Relaxed structures: amorphous Si58Li25B17 oxide

A learned potential made each cell by melting and quenching, and DFT then relaxed it at 0 K.

A cell of the glass, with its volume free (B6Li10O60Si23), relaxed in r2SCAN+rVV10:
99
Lattice="10.8303 0 0 0 10.8303 0 0 0 10.8303" pbc="T T T"
O 5.85 9.604 -0.001
O 10.066 6.072 0.141
O 3.447 8.481 0.063
O 2.424 2.314 0.159
O 10.634 2.344 0.397
B 9.006 6.873 0.587
O 5.107 2.224 0.678
Si 9.095 2.84 0.731
Si 3.723 1.507 0.809
O 1.248 4.503 0.75
O 1.52 7.082 0.786
O 8.191 1.466 0.883
Li 5.546 3.954 0.925
Si 1.183 2.91 1.006
Si 8.877 10.807 1.036
Si 0.534 5.872 1.144
Si 2.906 7.677 1.37
Si 6.291 9.262 1.536
O 7.776 9.837 1.693
O 8.991 7.347 1.846
O 3.895 6.505 1.854
O 9.083 3.748 2.013
O 10.17 10.82 1.974
O 6.155 7.759 2.051
O 6.094 5.096 2.192
O 5.191 10.133 2.345
O 3.286 1.264 2.38
O 1.353 2.622 2.62
Si 5.373 6.429 2.601
O 2.566 8.604 2.626
O 0.112 5.882 2.706
Li 7.587 4.417 3.033
B 2.357 1.844 3.217
Si 9.627 6.805 3.239
B 10.643 0.129 3.278
O 1.194 10.701 3.343
Li 10.121 4.34 3.548
O 10.345 8.115 3.871
Si 2.188 9.555 3.868
Si 5.023 10.592 3.872
O 5.471 1.306 4.024
O 8.716 5.831 4.062
O 5.141 6.58 4.222
O 9.952 0.545 4.323
Li 9.219 2.252 4.393
O 3.571 10.164 4.442
O 7.493 3.085 4.465
O 2.529 1.819 4.581
O 6.104 9.763 4.782
Si 6.553 1.97 5.049
B 0.161 8.285 5.071
O 1.44 8.77 5.09
O 10.046 3.728 5.378
Li 8.29 4.583 5.416
O 7.471 0.681 5.639
Si 4.887 6.474 5.803
B 6.72 10.36 5.842
O 3.153 3.89 5.899
Li 9.353 0.15 6.04
Si 2.576 2.384 6.086
O 3.313 6.183 6.133
B 2.553 5.072 6.217
O 10.295 7.988 6.184
O 5.661 2.392 6.315
O 5.963 5.407 6.481
O 5.043 7.899 6.532
Si 0.182 3.83 6.621
O 1.226 5.115 6.608
O 1.09 2.472 6.745
O 6.566 9.915 7.106
O 3.433 1.688 7.308
O 7.701 3.598 7.596
Si 10.005 8.243 7.75
Si 5.524 8.841 7.725
Si 4.996 2.113 7.775
Si 6.339 4.533 7.819
O 9.557 9.844 7.797
O 8.745 7.192 8.038
O 10.215 4.017 8.075
O 9.322 1.522 8.438
O 5.07 3.685 8.352
Si 8.927 3.101 8.575
O 4.299 9.456 8.615
O 5.637 1.137 8.799
O 0.313 7.821 8.756
O 6.349 8.008 8.805
Si 10.007 0.097 8.991
O 6.846 5.524 8.993
Li 10.704 5.986 9.004
Li 2.244 1.124 9.128
Si 7.522 6.984 9.078
O 0.748 0.065 9.163
Li 1.352 9.092 9.556
O 8.565 3.459 10.119
Si 4.35 9.665 10.23
O 9.237 10.393 10.339
Li 6.378 1.345 10.456
O 8.011 7.228 10.588
O 3.571 0.182 10.668

A cell of the glass, with its volume free (B7Li9O59Si22), relaxed in r2SCAN+rVV10:
97
Lattice="10.8373 0 0 0 10.8373 0 0 0 10.8373" pbc="T T T"
B 0.711 6.019 0.028
B 1.191 9.791 0.033
Li 3.697 2.143 0.096
O 5.618 1.74 0.169
Si 3.696 9.257 0.327
B 6.412 6.561 0.424
B 10.257 8.091 0.395
O 8.937 8.641 0.371
Li 1.827 3.875 0.496
O 6.969 10.309 0.709
O 6.241 5.307 0.962
Si 5.791 0.514 1.145
Li 0.842 1.659 1.149
O 2.908 8.184 1.126
O 4.421 10.435 1.136
Li 10.249 4.207 1.176
O 1.114 5.519 1.227
O 6.667 7.639 1.201
O 1.017 10.491 1.233
Si 7.652 8.947 1.265
O 2.432 2.51 1.631
O 10.747 8.174 1.874
Li 2.363 6.724 2.013
O 4.704 3.722 2.202
Si 5.843 4.821 2.475
Si 0.368 9.605 2.472
Li 10.677 6.243 2.556
O 6.014 1.053 2.656
Si 3.302 3.127 2.806
O 9.745 4.629 2.845
O 7.849 9.168 2.876
O 10.022 10.562 3.045
O 7.134 4.278 3.216
O 5.173 6.008 3.346
O 2.556 4.365 3.573
O 1.402 9.356 3.684
O 3.772 2.038 3.913
Si 8.624 4.311 3.903
Si 8.759 9.992 3.916
Si 5.149 1.194 4.009
O 1.775 6.801 4.108
O 4.688 10.526 4.353
O 8.659 2.844 4.631
O 8.027 0.312 4.738
Si 2.318 5.382 4.788
Si 1.766 8.297 4.84
Si 5.134 6.397 4.924
O 5.412 7.995 4.91
O 9.316 8.972 5.048
O 6.093 1.946 5.093
O 8.681 5.449 5.088
Si 7.697 1.768 5.356
Si 4.614 9.322 5.377
O 3.697 5.864 5.495
O 3.105 8.801 5.552
O 1.243 4.746 5.818
O 6.22 5.661 5.827
O 0.708 8.197 6.043
Si 10.312 9.195 6.316
O 10.796 10.749 6.346
Si 7.742 5.673 6.386
O 1.366 2.174 6.646
O 5.33 9.899 6.732
O 7.917 1.871 6.954
Si 1.253 3.744 7.1
O 8.084 7.045 7.143
Si 0.77 0.841 7.386
O 7.873 4.479 7.43
B 6.021 8.959 7.442
B 8.31 8.295 7.604
O 5.398 7.766 7.671
O 9.58 8.791 7.684
O 2.624 4.154 7.896
O 7.293 9.192 7.864
O 1.954 10.734 7.983
Si 7.552 3.03 8.071
O 10.821 3.834 8.095
Li 4.136 2.858 8.325
O 6.048 2.908 8.586
O 10.737 1.306 8.67
B 2.749 0.182 9.049
O 3.756 6.328 8.964
O 3.655 1.115 9.172
Li 5.621 1.18 9.237
Si 4.969 7.334 9.154
Si 10.28 2.776 9.258
O 8.656 2.855 9.278
Si 2.852 5.038 9.283
O 1.411 5.64 9.724
O 6.219 6.641 9.908
O 4.612 8.72 9.932
O 3.558 3.982 10.248
O 2.459 10.134 10.23
O 0.366 8.903 10.394
Li 5.633 3.605 10.46
O 0.089 2.984 10.715
O 10.372 6.733 10.781

A cell of the glass, with its volume free (B6Li10O60Si23), relaxed in r2SCAN+rVV10:
99
Lattice="10.9258 0 0 0 10.9258 0 0 0 10.9258" pbc="T T T"
O 10.773 2.018 0.031
O 6.102 7.339 0.179
Si 0.932 9.549 0.173
O 8.179 1.382 0.366
Si 5.505 5.853 0.392
O 0.146 8.236 0.545
B 2.57 6.038 0.815
O 3.963 5.854 0.947
Si 9.475 1.955 1.045
O 7.175 9.703 1.061
O 3.208 2.329 1.372
Si 6.46 8.364 1.425
O 1.136 10.634 1.369
O 9.302 3.49 1.549
O 6.373 5.131 1.58
Li 7.19 0.527 1.939
O 1.846 6.151 1.919
O 4.966 8.654 2.066
O 9.915 0.989 2.299
Li 0.484 7.395 2.253
O 7.234 7.418 2.534
Si 0.434 0.391 2.642
B 9.44 4.153 2.719
Si 7.217 5.821 2.81
Si 2.888 2.14 2.926
O 8.777 5.343 2.88
Li 3.403 5.5 2.906
O 1.386 1.588 3.18
B 4.253 8.404 3.156
O 6.902 1.469 3.501
O 3.877 1.083 3.597
O 3.126 3.557 3.71
O 10.295 3.687 3.682
O 3.5 9.4 3.719
O 0.31 10.117 3.718
O 4.211 7.167 3.792
O 6.553 5.41 4.237
Si 4.006 10.711 4.514
O 10.473 7.724 4.59
Si 10.631 9.307 4.944
Si 6.488 1.101 4.954
O 5.511 10.663 5.046
Si 10.658 3.893 5.236
Si 2.889 3.898 5.318
O 3.425 5.412 5.421
Si 4.085 6.879 5.415
O 8.08 7.115 5.449
O 9.204 9.868 5.423
O 1.306 3.924 5.516
O 10.08 5.313 5.731
Si 6.888 6.02 5.745
Si 9.632 6.856 5.738
O 2.94 10.722 5.771
O 5.774 2.254 5.902
O 7.748 0.755 5.952
O 10.119 2.638 6.091
O 5.52 6.87 6.121
O 3.114 8.006 6.085
B 8.806 0.006 6.192
O 0.758 9.409 6.187
O 3.469 2.807 6.355
Si 2.353 9.368 6.477
O 7.39 5.022 6.85
B 4.802 2.383 6.947
Li 7.118 3.219 7.056
Li 2.653 1.243 7.247
O 10.059 7.427 7.205
O 9.62 0.356 7.268
Si 9.855 1.991 7.56
O 4.494 1.167 7.745
O 5.292 3.399 7.906
Li 10.713 9.773 7.986
O 1.221 6.846 8.107
O 2.378 9.705 8.057
O 3.379 5.222 8.247
B 10.749 6.641 8.166
O 8.736 2.822 8.307
Li 8.686 4.838 8.282
O 0.373 1.803 8.362
O 6.878 0.511 8.949
Si 5.317 0.497 9.017
Si 4.49 4.278 8.978
O 10.139 5.886 9.049
Si 2.519 6.388 8.955
O 3.596 7.588 9.036
O 4.722 9.913 9.209
Si 3.337 9.153 9.285
Li 7.661 2.037 9.633
Si 0.639 1.185 9.848
O 5.578 5.064 9.901
O 0.227 10.495 9.873
O 3.538 3.467 10.003
O 2.234 1.243 10.052
O 4.825 1.248 10.425
O 1.993 6.034 10.463
Li 7.649 10.645 10.496
O 2.47 9.289 10.625
Si 3.471 2.045 10.734
Li 0.014 6.475 10.672

A cell of the glass, with its volume free (B7Li9O59Si22), relaxed in r2SCAN+rVV10:
97
Lattice="10.689 0 0 0 10.689 0 0 0 10.689" pbc="T T T"
O 7.837 2.518 0.015
O 8.064 8.302 0.069
O 8.269 10.599 0.447
Si 8.892 1.421 0.575
Si 4.774 3.435 0.633
O 5.199 4.975 0.63
B 0.801 7.82 0.643
O 3.173 3.301 0.718
B 9.922 5.76 0.811
O 2.158 7.107 0.819
O 5.992 7.126 0.962
Si 2.403 1.938 1.18
O 10.405 7.035 1.157
B 5.881 5.852 1.435
O 1.05 8.969 1.606
O 9.088 5.203 1.802
O 5.457 2.686 1.934
Li 9.128 8.184 1.875
O 1.11 2.366 2.029
Si 2.395 8.154 2.048
O 3.873 8.834 2.066
O 3.397 1.137 2.19
O 9.076 1.616 2.153
O 6.431 5.442 2.606
O 5.637 0.024 2.769
Si 4.864 1.45 2.784
O 8.072 7.195 3.048
Si 8.075 5.368 3.08
O 7.794 3.637 3.304
Si 4.768 9.418 3.268
Si 8.818 2.444 3.523
Si 1.045 2.371 3.644
O 2.277 7.566 3.557
Li 5.645 4.025 3.665
O 5.739 8.3 3.962
O 8.017 9.623 3.976
O 10.284 2.873 4.087
O 1.394 0.849 4.171
O 4.132 5.091 4.161
Si 7.396 8.139 4.153
O 4.856 2.049 4.298
O 2.182 3.303 4.253
B 1.374 7.027 4.426
O 3.754 10.019 4.404
O 8.264 1.424 4.661
O 8.492 5.415 4.693
Si 2.769 4.694 4.848
O 1.48 5.738 4.812
O 0.356 7.827 4.943
Li 4.738 6.661 4.989
Si 2.527 0.153 5.07
Si 8.391 10.616 5.206
B 4.57 1.703 5.596
O 7.717 7.654 5.661
O 9.882 10.181 5.695
O 3.288 1.302 5.972
Si 0.312 9.064 5.974
O 1.803 9.754 6.019
Si 8.151 6.11 6.113
O 7.343 10.47 6.43
O 5.551 1.743 6.512
O 2.963 4.349 6.464
O 3.616 6.901 6.456
O 6.661 5.574 6.648
Li 3.242 8.602 7.043
Li 2.323 2.727 7.222
O 9.223 5.933 7.26
Si 6.268 0.542 7.362
Si 3.283 5.684 7.444
O 0.163 8.439 7.465
Li 0.305 6.426 7.635
O 5.11 10.212 7.825
Si 6.216 5.368 8.19
O 4.626 5.201 8.305
O 2.029 5.885 8.425
O 7.041 1.33 8.54
O 0.81 10.676 8.634
O 1.22 2.677 8.669
O 7.078 4.058 8.722
O 3.67 8.618 8.845
B 4.814 9.252 8.831
Li 8.974 5.081 8.94
Si 0.068 9.263 8.881
O 6.77 6.568 9.156
O 9.201 9.62 9.163
Si 0.89 1.375 9.5
Si 6.823 2.631 9.466
Li 1.11 4.495 9.49
Li 2.548 7.343 9.632
O 5.876 9.03 9.714
O 5.293 2.661 10.003
O 0.684 8.251 9.95
O 10.188 5.161 10.34
Si 6.608 7.722 10.286
B 8.491 9.546 10.317
O 10.213 1.509 10.378
O 2.058 1.039 10.607

A cell of the glass, with its volume free (B7Li9O61Si23), relaxed in r2SCAN+rVV10:
100
Lattice="10.902 0 0 0 10.902 0 0 0 10.902" pbc="T T T"
O 1.976 2.023 0.142
O 0.62 4.193 0.299
Si 10.613 5.515 0.311
Si 6.702 9.301 0.274
O 7.085 1.964 0.47
Si 0.528 2.581 0.468
O 5.664 8.054 0.521
O 4.427 1.824 0.727
O 5.714 10.52 0.651
O 7.275 6.136 0.821
O 10.598 9.341 0.758
B 8.166 5.122 0.916
Li 4.113 9.367 0.899
Si 5.715 6.472 1.012
Si 5.844 1.183 1.128
Si 1.243 9.088 1.207
O 7.988 9.231 1.232
O 10.378 6.044 1.814
O 0.048 2.188 1.939
O 8.25 4.21 1.879
Si 9.438 9.467 1.892
O 1.803 10.383 1.984
O 1.29 7.848 2.253
O 5.289 6.36 2.591
O 9.584 10.884 2.616
O 5.944 1.037 2.721
O 3.906 9.626 2.706
Si 10.898 7.101 2.929
Si 9.919 1.52 2.97
O 9.701 8.286 3.012
B 2.75 10.16 3.034
O 8.524 2.25 3.222
Si 7.959 3.923 3.495
O 7.474 5.532 3.835
Li 5.268 9.293 3.898
O 6.506 3.302 4.043
Si 6.193 6.457 4.022
Si 5.959 1.79 4.13
O 0.375 6.474 4.304
O 6.63 7.976 4.327
O 2.311 10.456 4.347
O 10.713 1.737 4.42
O 9.212 4.099 4.624
Li 8.45 8.394 4.57
O 4.45 1.825 4.748
Li 2.043 6.727 5.09
O 6.743 0.831 5.185
O 8.862 10.248 5.343
Si 9.921 2.838 5.353
O 5.352 6.082 5.458
O 4.302 9.018 5.469
Li 10.528 5.458 5.593
Si 2.879 9.619 5.657
Li 1.129 0.942 5.798
B 4.306 2.484 5.947
O 4.172 3.821 5.925
Li 5.655 8.046 6.022
O 1.748 8.473 5.961
Si 8.059 0.59 6.057
B 9.959 9.798 6.096
O 0.129 3.666 6.194
O 8.881 1.973 6.254
O 9.981 8.398 6.284
Si 4.42 5.271 6.558
O 2.991 6.018 6.594
O 10.893 10.561 6.596
Si 0.539 8.056 6.967
O 2.776 10.623 6.972
O 4.373 1.83 7.134
O 0.675 6.442 7.11
O 7.735 10.883 7.512
O 1.315 1.874 7.664
Si 0.761 3.343 7.699
B 1.976 5.882 7.685
Si 3.937 0.459 7.849
O 5.185 10.314 7.986
Li 0.975 0.092 8.122
O 1.771 4.529 8.06
O 5.067 5.201 8.077
O 0.72 8.657 8.498
O 10.277 3.504 8.617
Si 6.6 10.787 8.643
O 2.449 6.716 8.817
Li 8.213 4.414 9.113
O 6.268 1.327 9.266
O 8.321 2.507 9.304
O 3.415 0.774 9.351
B 9.654 2.575 9.427
Si 5.033 4.501 9.581
Si 1.417 7.644 9.606
O 7.114 9.58 9.637
O 3.816 3.442 9.682
O 6.456 3.746 9.789
B 7.035 2.346 9.969
O 0.284 6.713 10.309
O 10.361 1.878 10.362
Si 3.427 2.04 10.382
O 9.092 5.1 10.739
O 4.886 5.604 10.812
O 2.081 8.631 10.766
